Relaxed structures from a DFT study of these cases:
- (cyclopentadienyl)tris(dimethylamido)hafnium adsorbed on a full inhibitor layer of butylamine (bound by BuNH2 + OH* → C4H10N* + H2O; 4.2 per nm²) on amorphous HfO2 with 6.7 OH per nm²
- the reaction [C4H9N]H* + HfCp(NMe2)3 → [C4H9N]Hf(C5H5)(NMe2)2* + HNMe2 (HfCp(NMe2)3 = (cyclopentadienyl)tris(dimethylamido)hafnium) at a full inhibitor layer of butylamine (bound by BuNH2 + OH* → C4H10N* + H2O; 4.2 per nm²) on amorphous HfO2 with 6.7 OH per nm²
- the reaction O-H* + HfCp(NMe2)3 → O-Hf(C5H5)(NMe2)2* + HNMe2 (HfCp(NMe2)3 = (cyclopentadienyl)tris(dimethylamido)hafnium) at a full inhibitor layer of butylamine (bound by BuNH2 + OH* → C4H10N* + H2O; 4.2 per nm²) on amorphous HfO2 with 6.7 OH per nm²
- (cyclopentadienyl)tris(dimethylamido)hafnium adsorbed on a full inhibitor layer of butylamine (bound by BuNH2 + OH* → C4H10N* + H2O; 4.2 per nm²), less one molecule per cell, on amorphous HfO2 with 6.7 OH per nm²
- the reaction [C4H10N]* + HfCp(NMe2)3 → NMe2* + [C4H10N]Hf(C5H5)(NMe2)2 (HfCp(NMe2)3 = (cyclopentadienyl)tris(dimethylamido)hafnium) at a full inhibitor layer of butylamine (bound by BuNH2 + OH* → C4H10N* + H2O; 4.2 per nm²), less one molecule per cell, on amorphous HfO2 with 6.7 OH per nm²
- the reaction O-H* + HfCp(NMe2)3 → O-Hf(C5H5)(NMe2)2* + HNMe2 (HfCp(NMe2)3 = (cyclopentadienyl)tris(dimethylamido)hafnium) at a full inhibitor layer of butylamine (bound by BuNH2 + OH* → C4H10N* + H2O; 4.2 per nm²), less one molecule per cell, on amorphous HfO2 with 6.7 OH per nm²

They can include metastable forms and reference structures, such as a clean host or a free molecule. Learned potentials proposed many of the starting structures, and made any amorphous part.

A slab (C31H82Hf29N8O58), relaxed in r2SCAN+rVV10 with the first 49 atoms held:
208
Lattice="11.0452 0 0 -0.3012 10.8186 0 0 0 35" pbc="T T F"
H 3.936 6.808 6
O 4.147 7.473 6.655
H 0.503 1.544 7.021
H 2.618 3.776 7.005
O 1.034 0.885 7.479
O 1.971 3.436 7.627
H 6.892 8.544 7.691
O 1.544 9.102 7.87
O 9.528 8.735 8.066
Hf 3.057 7.979 8.209
H 4.377 10.627 8.22
O 2.018 6.307 8.3
O 4.565 9.685 8.311
O 6.901 8.257 8.61
Hf -0.088 9.996 8.559
O 10.165 4.413 8.75
Hf 2.333 1.742 8.914
O 4.261 1.958 8.916
Hf 1.026 4.792 8.981
H 6.879 6.044 8.958
O 9.872 0.572 9.287
O 6.962 5.309 9.578
O 7.571 2.533 9.751
Hf 8.725 8.243 9.782
O 1.72 0.124 9.932
Hf 5.617 9.168 10.042
O 1.548 3.061 10.13
Hf 8.717 4.309 10.109
O 3.958 7.954 10.117
Hf 5.618 2.347 10.356
O 9.403 6.454 10.389
O 10.53 9.066 10.431
O 5.564 0.263 10.567
Hf 8.797 1.012 10.78
O 7.66 9.826 10.836
O 0.983 5.385 10.872
O 5.046 4.194 10.951
O 6.887 7.56 10.973
O 9.74 2.813 11.216
Hf 6.206 5.764 11.69
O 1.466 8.172 11.661
Hf 0.733 10.249 11.7
Hf -0.152 6.857 11.828
Hf 0.517 3.438 11.92
O 7.726 4.499 11.956
O 4.279 2.079 12.061
O 6.846 1.814 12.203
Hf 3.387 7.977 12.179
O 5.192 9.052 12.168
O 9.982 0.181 12.251
O 1.01 1.497 12.36
O 4.173 6.117 12.351
O 2.798 10.189 12.536
Hf 5.143 0.289 12.63
O 10.279 5.034 12.584
Hf 4.038 3.96 12.812
O 9.398 8.102 12.78
Hf 7.369 8.687 12.751
O 2.076 4.018 13.167
O 6.728 6.887 13.462
O 6.695 10.466 13.486
Hf 7.474 3.149 13.588
O 5.791 4.294 13.637
O 0.447 9.915 13.723
O 0.387 6.871 13.893
Hf 10.791 1.072 13.991
O -0.052 3.154 14.219
O 3.006 8.126 14.246
O 8.859 1.743 14.251
O 4.452 0.088 14.542
Hf 10.235 5.139 14.563
Hf 10.146 8.607 14.724
O 8.293 4.687 14.84
O 7.929 8.748 14.848
Hf 2.24 10.099 14.761
O 3.855 2.797 14.932
H 5.721 4.948 15.036
Hf 7.902 0.15 15.137
O 1.56 1.227 15.113
O 6.567 1.903 15.093
Hf 1.876 3.353 15.152
O 3.223 5.254 15.198
Hf 1.894 6.82 15.346
Hf 7.47 6.659 15.378
O 9.617 10.52 15.365
O 9.496 6.833 15.584
O 0.755 5.046 15.794
O 5.851 5.404 15.934
O 0.952 8.623 15.853
Hf 4.864 1.452 15.974
O 6.161 10.7 16.629
N 3.07 10.694 16.84
H 6.048 9.774 16.901
Hf 4.151 4.956 17.02
H 9.119 1.941 17.069
H 7.212 3.074 17.11
H 3.682 9.914 17.099
O 2.786 6.648 17.237
N 7.054 7.493 17.25
H 8.52 8.965 17.283
N 2.428 3.497 17.364
H 1.708 0.84 17.641
H 2.807 2.599 17.661
N 5.189 3.009 17.658
H 8.883 0.345 17.835
H 6.446 6.961 17.869
H 1.402 9.935 17.895
C 2.057 10.815 17.9
C 9.272 1.355 17.985
C 6.626 3.125 18.03
H 0.82 4.685 17.981
H 9.49 6.745 18.024
H 2.624 7.138 18.046
C 8.013 8.294 17.991
H 10.351 1.251 18.114
H 0.6 2.979 18.304
C 1.342 3.791 18.325
H 10.592 8.982 18.277
H 4.694 2.786 18.523
H 6.843 4.115 18.459
H 6.712 1.079 18.688
C 9.112 7.507 18.714
H 4.431 7.873 18.737
H 7.52 8.966 18.714
N 4.755 5.815 18.824
C 7.069 2.057 19.026
H 0.7 6.84 18.976
C 10.267 8.401 19.148
C 8.588 2.001 19.184
C 2.928 0.18 19.299
H 3.646 1.015 19.308
H 8.981 3.013 19.342
H 5.352 5.227 19.398
C 4.519 7.084 19.499
H 8.691 6.976 19.577
H 3.21 10.11 19.572
C 0.408 7.615 19.691
C 1.794 3.99 19.767
H 2.37 4.92 19.847
H 1.276 8.257 19.873
H 9.922 9.13 19.893
H 5.479 9.593 19.941
H 1.254 1.294 20.044
H 6.598 2.256 19.994
H 6.592 7.325 19.988
H 8.837 1.433 20.087
H 2.481 3.183 20.061
H 3.56 7.083 20.056
C 1.849 0.426 20.346
H -0.12 4.757 20.378
H 0.853 10.399 20.359
C 5.623 7.512 20.463
H 0.168 7.115 20.633
H 0.095 3.048 20.689
C 0.609 4.015 20.728
H 7.419 5.142 20.713
C 5.544 8.984 20.851
H 7.661 9.357 21.084
H 4.902 4.552 21.431
H 5.597 6.897 21.371
H 4.616 9.168 21.407
C 7.126 4.417 21.457
C 2.419 0.648 21.74
H 3.126 1.483 21.744
H 9.126 6.16 21.738
C 6.743 9.443 21.672
C 5.8 4.101 21.83
H 6.642 10.487 21.98
H 2.658 10.582 22.087
C 8 3.612 22.226
H 9.079 3.623 22.174
C 1.02 4.326 22.159
H 1.471 5.319 22.225
H 9.202 7.836 22.29
H 1.634 0.866 22.468
H 1.757 3.602 22.516
C 9.328 6.789 22.604
H 6.868 8.828 22.567
C 5.852 3.108 22.836
H 0.171 4.304 22.847
H 3.481 6.629 22.808
H 10.389 6.663 22.871
C 7.215 2.803 23.08
H 5.006 2.67 23.346
H 3.689 4.941 23.31
C 3.802 5.973 23.637
N 8.468 6.453 23.718
H 7.585 2.091 23.802
Hf 6.878 5.161 23.887
H 4.893 8.352 23.9
N 5.157 6.254 24.048
H 3.092 6.136 24.462
C 5.234 7.589 24.617
H 8.73 8.319 24.695
C 8.862 7.24 24.877
H 6.255 7.843 24.905
H 9.924 7.084 25.118
H 9.09 4.027 25.426
H 4.6 7.677 25.512
N 7.1 4.578 25.828
H 8.275 6.968 25.756
C 8.348 3.961 26.228
H 8.222 2.896 26.483
H 5.193 5.008 26.57
C 6.116 4.517 26.884
H 8.777 4.457 27.111
H 5.874 3.479 27.163
H 6.478 5.015 27.796

A slab (C31H82Hf29N8O58), relaxed in r2SCAN+rVV10 with the first 49 atoms held:
208
Lattice="11.0452 0 0 -0.3012 10.8186 0 0 0 35" pbc="T T F"
H 3.936 6.808 6
O 4.147 7.473 6.655
H 0.503 1.544 7.021
H 2.618 3.776 7.005
O 1.034 0.885 7.479
O 1.971 3.436 7.627
H 6.892 8.544 7.691
O 1.544 9.102 7.87
O 9.528 8.735 8.066
Hf 3.057 7.979 8.209
H 4.377 10.627 8.22
O 2.018 6.307 8.3
O 4.565 9.685 8.311
O 6.901 8.257 8.61
Hf -0.088 9.996 8.559
O 10.165 4.413 8.75
Hf 2.333 1.742 8.914
O 4.261 1.958 8.916
Hf 1.026 4.792 8.981
H 6.879 6.044 8.958
O 9.872 0.572 9.287
O 6.962 5.309 9.578
O 7.571 2.533 9.751
Hf 8.725 8.243 9.782
O 1.72 0.124 9.932
Hf 5.617 9.168 10.042
O 1.548 3.061 10.13
Hf 8.717 4.309 10.109
O 3.958 7.954 10.117
Hf 5.618 2.347 10.356
O 9.403 6.454 10.389
O 10.53 9.066 10.431
O 5.564 0.263 10.567
Hf 8.797 1.012 10.78
O 7.66 9.826 10.836
O 0.983 5.385 10.872
O 5.046 4.194 10.951
O 6.887 7.56 10.973
O 9.74 2.813 11.216
Hf 6.206 5.764 11.69
O 1.466 8.172 11.661
Hf 0.733 10.249 11.7
Hf -0.152 6.857 11.828
Hf 0.517 3.438 11.92
O 7.726 4.499 11.956
O 4.279 2.079 12.061
O 6.846 1.814 12.203
Hf 3.387 7.977 12.179
O 5.192 9.052 12.168
O 9.985 0.181 12.248
O 1.011 1.498 12.359
O 4.173 6.117 12.352
O 2.799 10.189 12.536
Hf 5.143 0.289 12.63
O 10.279 5.034 12.584
Hf 4.038 3.959 12.812
O 9.398 8.103 12.779
Hf 7.368 8.687 12.751
O 2.075 4.021 13.169
O 6.728 6.886 13.462
O 6.695 10.466 13.488
Hf 7.473 3.15 13.588
O 5.79 4.294 13.638
O 0.449 9.915 13.723
O 0.386 6.871 13.893
Hf 10.791 1.072 13.989
O 8.859 1.742 14.246
O -0.052 3.154 14.22
O 3.006 8.127 14.247
O 4.451 0.091 14.542
Hf 10.234 5.139 14.563
Hf 10.146 8.606 14.723
O 8.292 4.686 14.842
O 7.928 8.747 14.849
Hf 2.241 10.1 14.761
O 3.854 2.797 14.931
H 5.713 4.955 15.041
Hf 7.902 0.15 15.137
O 1.558 1.228 15.114
O 6.569 1.904 15.097
Hf 1.876 3.354 15.154
O 3.223 5.256 15.207
Hf 1.892 6.821 15.346
Hf 7.471 6.657 15.379
O 9.618 10.518 15.36
O 9.498 6.833 15.585
O 0.754 5.046 15.794
O 5.845 5.412 15.937
O 0.951 8.625 15.853
Hf 4.863 1.455 15.975
O 6.156 10.693 16.625
N 3.065 10.702 16.843
H 6.044 9.765 16.891
H 9.087 1.947 16.991
Hf 4.148 4.965 17.031
H 7.208 3.123 17.091
H 3.673 9.923 17.112
O 2.769 6.648 17.243
N 7.066 7.486 17.253
H 8.555 8.935 17.272
N 2.428 3.502 17.369
H 1.695 0.853 17.618
H 2.807 2.606 17.671
N 5.192 3.02 17.657
H 8.902 0.353 17.782
C 2.343 0.014 17.892
C 9.279 1.372 17.906
H 6.459 6.957 17.877
H 1.389 9.951 17.89
H 10.363 1.285 18
C 6.632 3.149 18.018
H 0.82 4.694 17.981
C 8.033 8.284 17.987
H 9.488 6.713 18.067
H 2.598 7.137 18.051
H 0.603 2.991 18.32
C 1.344 3.804 18.331
H 10.644 8.909 18.258
H 4.707 2.788 18.526
H 6.837 4.133 18.465
H 6.742 1.093 18.643
C 9.115 7.497 18.735
H 4.393 7.877 18.715
H 7.547 8.977 18.693
N 4.746 5.831 18.836
C 7.099 2.069 18.989
C 8.621 2.02 19.117
H 0.699 6.807 19.13
C 10.277 8.391 19.152
C 2.896 0.213 19.296
H 3.613 1.048 19.306
H 9.012 3.035 19.263
H 5.301 5.231 19.44
C 4.502 7.108 19.492
H 8.687 6.992 19.612
H 3.176 10.147 19.584
H 5.496 9.607 19.729
C 1.801 4.018 19.77
H 2.381 4.947 19.836
C 0.378 7.619 19.79
H 9.922 9.173 19.837
H 1.205 1.325 20.003
H 8.892 1.457 20.017
H 6.643 2.249 19.967
H 6.578 7.347 19.97
H 1.243 8.259 19.99
H 2.486 3.212 20.071
H 3.552 7.104 20.063
C 1.803 0.467 20.325
H 0.814 10.435 20.342
H -0.12 4.78 20.363
C 5.614 7.583 20.432
H 0.117 3.086 20.727
C 0.62 4.06 20.733
H 0.078 7.166 20.739
C 5.56 9.086 20.693
H 7.182 5.303 20.807
H 7.694 9.384 20.929
H 4.639 9.336 21.233
C 6.996 4.443 21.434
H 5.575 7.036 21.382
H 4.767 4.34 21.493
C 6.765 9.616 21.459
H 6.711 10.702 21.575
C 2.352 0.714 21.723
H 3.044 1.561 21.724
C 5.721 3.929 21.792
H 9.051 3.76 21.938
C 7.983 3.625 22.026
H 2.601 10.662 22.089
C 1.026 4.422 22.154
H 1.464 5.423 22.191
H 1.556 0.931 22.439
H 8.2 6.901 22.383
H 1.774 3.721 22.535
H 6.834 9.172 22.454
C 5.926 2.8 22.615
C 7.325 2.619 22.767
H 0.176 4.404 22.841
H 9.892 6.536 22.776
H 3.577 6.58 22.841
H 5.155 2.197 23.073
C 8.924 6.846 23.202
H 7.81 1.846 23.344
H 3.753 4.952 23.52
H 9.048 7.871 23.584
C 3.933 6.01 23.718
H 5.115 8.348 23.675
Hf 6.802 4.835 23.903
N 5.328 6.267 23.999
N 8.475 5.942 24.242
C 5.504 7.639 24.424
H 3.291 6.294 24.566
H 6.56 7.862 24.59
H 10.416 5.575 24.998
H 6.594 1.728 25.199
C 9.417 5.887 25.338
H 4.962 7.843 25.362
N 6.576 3.783 25.634
H 9.535 6.872 25.815
C 6.462 2.403 26.042
H 9.083 5.178 26.096
H 5.477 2.198 26.489
H 6.444 5.714 26.488
H 7.215 2.146 26.802
C 6.339 4.662 26.771
H 5.328 4.531 27.183
H 7.057 4.466 27.58

A slab (C31H82Hf29N8O58), relaxed in r2SCAN+rVV10 with the first 49 atoms held:
208
Lattice="11.0452 0 0 -0.3012 10.8186 0 0 0 35" pbc="T T F"
H 3.936 6.808 6
O 4.147 7.473 6.655
H 0.503 1.544 7.021
H 2.618 3.776 7.005
O 1.034 0.885 7.479
O 1.971 3.436 7.627
H 6.892 8.544 7.691
O 1.544 9.102 7.87
O 9.528 8.735 8.066
Hf 3.057 7.979 8.209
H 4.377 10.627 8.22
O 2.018 6.307 8.3
O 4.565 9.685 8.311
O 6.901 8.257 8.61
Hf -0.088 9.996 8.559
O 10.165 4.413 8.75
Hf 2.333 1.742 8.914
O 4.261 1.958 8.916
Hf 1.026 4.792 8.981
H 6.879 6.044 8.958
O 9.872 0.572 9.287
O 6.962 5.309 9.578
O 7.571 2.533 9.751
Hf 8.725 8.243 9.782
O 1.72 0.124 9.932
Hf 5.617 9.168 10.042
O 1.548 3.061 10.13
Hf 8.717 4.309 10.109
O 3.958 7.954 10.117
Hf 5.618 2.347 10.356
O 9.403 6.454 10.389
O 10.53 9.066 10.431
O 5.564 0.263 10.567
Hf 8.797 1.012 10.78
O 7.66 9.826 10.836
O 0.983 5.385 10.872
O 5.046 4.194 10.951
O 6.887 7.56 10.973
O 9.74 2.813 11.216
Hf 6.206 5.764 11.69
O 1.466 8.172 11.661
Hf 0.733 10.249 11.7
Hf -0.152 6.857 11.828
Hf 0.517 3.438 11.92
O 7.726 4.499 11.956
O 4.279 2.079 12.061
O 6.846 1.814 12.203
Hf 3.387 7.977 12.179
O 5.192 9.052 12.168
O 9.982 0.181 12.25
O 1.009 1.497 12.359
O 4.173 6.118 12.352
O 2.798 10.19 12.536
Hf 5.143 0.289 12.63
O 10.279 5.034 12.584
Hf 4.038 3.96 12.812
O 9.398 8.102 12.781
Hf 7.369 8.686 12.751
O 2.076 4.017 13.166
O 6.728 6.886 13.463
O 6.696 10.465 13.487
Hf 7.475 3.149 13.588
O 5.791 4.293 13.637
O 0.447 9.915 13.723
O 0.388 6.871 13.892
Hf 10.79 1.071 13.99
O -0.053 3.154 14.219
O 3.006 8.127 14.246
O 8.859 1.742 14.251
O 4.451 0.086 14.543
Hf 10.236 5.139 14.563
Hf 10.147 8.607 14.725
O 8.294 4.686 14.841
Hf 2.239 10.1 14.761
O 3.856 2.797 14.933
O 7.928 8.747 14.851
H 5.721 4.948 15.034
Hf 7.902 0.148 15.137
O 1.557 1.227 15.113
O 6.568 1.902 15.094
Hf 1.876 3.352 15.151
O 3.223 5.253 15.195
Hf 1.895 6.82 15.346
Hf 7.473 6.656 15.38
O 9.617 10.519 15.365
O 9.499 6.832 15.583
O 0.756 5.046 15.794
O 5.852 5.403 15.933
O 0.952 8.623 15.854
Hf 4.863 1.451 15.974
O 6.159 10.694 16.627
N 3.062 10.7 16.84
H 6.047 9.766 16.895
Hf 4.152 4.953 17.017
H 9.115 1.941 17.063
H 7.213 3.074 17.111
H 3.673 9.922 17.102
O 2.792 6.648 17.235
N 7.067 7.479 17.256
H 8.525 8.958 17.291
N 2.429 3.495 17.361
H 1.698 0.842 17.645
H 2.807 2.597 17.657
N 5.19 3.006 17.657
H 8.884 0.341 17.824
C 2.352 0.001 17.902
H 6.456 6.948 17.874
H 1.399 9.937 17.9
C 9.271 1.352 17.977
C 6.627 3.121 18.03
H 0.822 4.683 17.984
H 9.51 6.748 18.023
H 2.634 7.138 18.044
C 8.021 8.285 17.997
H 10.351 1.249 18.103
H 0.601 2.977 18.304
C 1.344 3.788 18.325
H 10.587 8.999 18.304
H 4.694 2.783 18.521
H 6.843 4.109 18.464
H 6.711 1.072 18.678
C 9.123 7.501 18.718
H 4.441 7.87 18.742
H 7.525 8.953 18.722
N 4.756 5.809 18.821
C 7.069 2.049 19.021
H 0.715 6.853 18.956
C 8.588 1.991 19.18
C 10.271 8.398 19.165
C 2.928 0.188 19.298
H 3.639 1.028 19.303
H 8.981 3.002 19.344
H 5.352 5.219 19.394
C 4.521 7.076 19.499
H 8.703 6.958 19.575
H 3.221 10.123 19.566
C 0.42 7.612 19.688
C 1.8 3.985 19.766
H 2.375 4.916 19.846
H 1.285 8.256 19.879
H 9.923 9.109 19.926
H 6.597 2.243 19.991
H 6.592 7.324 19.991
H 5.456 9.584 20.01
H 1.248 1.284 20.057
H 8.836 1.418 20.08
H 2.489 3.179 20.056
H 3.56 7.077 20.052
C 1.856 0.423 20.354
H -0.113 4.748 20.387
H 0.87 10.388 20.376
C 5.622 7.49 20.472
H 0.188 7.091 20.62
H 0.106 3.039 20.692
C 0.619 4.007 20.732
H 7.421 5.13 20.711
C 5.53 8.949 20.902
H 7.643 9.341 21.136
H 4.908 4.535 21.436
H 5.602 6.852 21.363
C 7.132 4.402 21.454
H 4.602 9.107 21.465
C 2.438 0.653 21.742
H 3.134 1.497 21.737
H 9.125 6.148 21.725
C 6.727 9.391 21.733
C 5.807 4.084 21.832
H 6.616 10.42 22.084
H 2.692 10.595 22.084
C 8.01 3.595 22.218
H 9.088 3.606 22.16
C 1.036 4.314 22.162
H 1.486 5.307 22.228
H 9.214 7.819 22.292
H 1.659 0.863 22.478
H 1.775 3.59 22.513
C 9.342 6.768 22.594
H 6.866 8.742 22.601
C 5.864 3.089 22.834
H 10.406 6.637 22.844
H 0.19 4.289 22.854
H 3.499 6.652 22.87
C 7.228 2.783 23.072
H 5.02 2.649 23.347
H 3.703 4.942 23.294
C 3.822 5.958 23.666
N 8.5 6.423 23.719
H 7.601 2.069 23.79
Hf 6.907 5.132 23.89
H 4.936 8.319 24.028
N 5.182 6.213 24.08
H 3.119 6.086 24.503
C 5.271 7.52 24.707
H 8.766 8.285 24.705
C 8.91 7.206 24.875
H 6.296 7.752 25.004
H 9.979 7.055 25.093
H 9.141 4.01 25.409
H 4.642 7.573 25.609
N 7.149 4.542 25.826
H 8.344 6.921 25.764
C 8.402 3.927 26.213
H 8.284 2.859 26.454
H 5.242 4.948 26.584
C 6.17 4.461 26.886
H 8.831 4.415 27.101
H 5.938 3.418 27.154
H 6.533 4.951 27.803

A slab (C20H59Hf28N5O58), relaxed in r2SCAN+rVV10 with the first 49 atoms held:
170
Lattice="11.0452 0 0 -0.3012 10.8186 0 0 0 30" pbc="T T F"
H 3.936 6.808 6
O 4.147 7.473 6.655
H 0.503 1.544 7.021
H 2.618 3.776 7.005
O 1.034 0.885 7.479
O 1.971 3.436 7.627
H 6.892 8.544 7.691
O 1.544 9.102 7.87
O 9.528 8.735 8.066
Hf 3.057 7.979 8.209
H 4.377 10.627 8.22
O 2.018 6.307 8.3
O 4.565 9.685 8.312
O 6.901 8.257 8.61
Hf -0.088 9.996 8.559
O 10.165 4.413 8.75
Hf 2.333 1.742 8.914
O 4.261 1.958 8.916
Hf 1.026 4.792 8.981
H 6.879 6.044 8.958
O 9.872 0.572 9.287
O 6.962 5.309 9.578
O 7.571 2.533 9.751
Hf 8.725 8.243 9.782
O 1.72 0.124 9.932
Hf 5.617 9.168 10.042
O 1.548 3.061 10.13
Hf 8.717 4.309 10.109
O 3.958 7.954 10.117
Hf 5.618 2.347 10.356
O 9.403 6.454 10.389
O 10.53 9.066 10.431
O 5.564 0.263 10.567
Hf 8.797 1.012 10.78
O 7.66 9.826 10.836
O 0.983 5.385 10.872
O 5.046 4.194 10.951
O 6.887 7.56 10.973
O 9.74 2.813 11.216
Hf 6.206 5.764 11.69
O 1.466 8.172 11.661
Hf 0.733 10.249 11.7
Hf -0.152 6.857 11.828
Hf 0.517 3.438 11.92
O 7.726 4.499 11.956
O 4.279 2.079 12.061
O 6.846 1.814 12.203
Hf 3.387 7.977 12.179
O 5.192 9.052 12.168
O 0.896 1.433 12.336
O 9.822 0.189 12.354
O 4.223 6.093 12.391
O 2.825 10.174 12.527
O 10.273 5.006 12.567
Hf 5.108 0.291 12.688
Hf 4.035 3.988 12.826
O 9.399 8.072 12.778
Hf 7.357 8.673 12.753
O 2.101 3.711 13.166
O 6.748 6.827 13.418
Hf 7.544 3.205 13.492
O 6.633 10.424 13.568
O 0.444 9.894 13.699
O 5.756 3.895 13.802
O 0.447 6.8 13.832
Hf 10.711 1.046 14.028
O 10.893 3.1 14.237
O 3.067 8.097 14.213
O 8.602 1.684 14.469
O 4.422 0.267 14.618
Hf 10.276 5.115 14.558
Hf 10.226 8.542 14.728
Hf 2.265 10.107 14.73
O 8.301 4.694 14.805
O 3.252 5.058 14.911
H 5.158 5.98 14.892
O 7.932 8.652 14.869
O 1.526 1.17 15.072
Hf 7.638 10.74 15.229
Hf 1.886 3.264 15.264
Hf 1.992 6.739 15.307
Hf 7.547 6.614 15.402
O 9.676 10.431 15.409
O 9.587 6.788 15.577
O 3.82 2.717 15.654
O 0.815 5.024 15.752
O 5.601 5.916 15.753
O 0.971 8.48 15.778
O 6.597 0.389 16.521
Hf 4.763 1.158 16.589
H 7.701 2.86 16.604
H 9.747 2.249 16.782
Hf 4.271 4.626 16.791
N 2.896 10.336 16.802
O 3.086 6.531 17.026
H 3.495 9.552 17.073
H 0.833 10.323 17.288
N 5.764 3.093 17.369
N 2.284 3.646 17.423
N 7.42 6.955 17.413
C 7.22 3.25 17.502
H 7.502 4.313 17.568
H 9.73 0.795 17.785
C 9.998 1.856 17.773
H 6.506 6.863 17.85
H 3.179 7.033 17.838
C 1.798 10.428 17.795
H 0.038 1.909 17.882
H 2.685 2.813 17.865
H 9.407 7.123 18.029
H 0.367 4.268 18.084
H 2.127 0.593 18.264
H 5.424 3.064 18.33
C 1.406 4.278 18.426
C 8.406 7.391 18.387
H 1.978 8.391 18.359
H 1.663 5.336 18.536
H 8.405 8.49 18.509
O 4.267 1.133 18.557
H 7.434 1.478 18.698
C 7.749 2.527 18.735
N 4.753 5.259 18.747
H 9.554 3.673 18.843
C 9.264 2.617 18.868
C 1.911 9.36 18.866
H 5.612 4.863 19.114
H 4.819 1.51 19.244
H -0.171 9.017 19.242
H 4.595 7.283 19.4
H 2.841 9.523 19.424
H 7.279 2.974 19.624
H 8.101 5.671 19.624
H 1.155 2.558 19.683
H 3.188 6.268 19.724
C 4.289 6.259 19.695
H 9.572 2.237 19.847
C 1.506 3.591 19.776
C 8.163 6.761 19.751
C 0.72 9.299 19.815
H 0.407 0.56 19.887
H 2.561 3.527 20.065
H 7.178 7.089 20.1
H 10.194 6.797 20.439
H 10.743 4.496 20.51
H 0.886 8.491 20.533
C 0.45 10.597 20.565
C 9.206 7.089 20.807
C 0.712 4.294 20.87
H 9.246 8.174 20.958
H 1.654 0.146 21.061
H 4.532 3.903 21.135
H 1.157 5.277 21.071
C 4.791 6.038 21.123
H 5.886 6.036 21.11
H 10.724 10.461 21.326
H 4.494 6.896 21.737
C 4.318 4.755 21.79
H 3.231 4.787 21.906
H 0.134 2.527 21.979
H 8.881 5.308 21.999
C 8.923 6.393 22.132
C 0.638 3.48 22.155
H 1.636 3.252 22.537
H 7.963 6.711 22.547
H 0.092 4.01 22.937
H 9.694 6.607 22.875
H 6.063 4.442 23.039
C 4.98 4.538 23.145
H 4.611 3.634 23.633
H 4.79 5.38 23.814
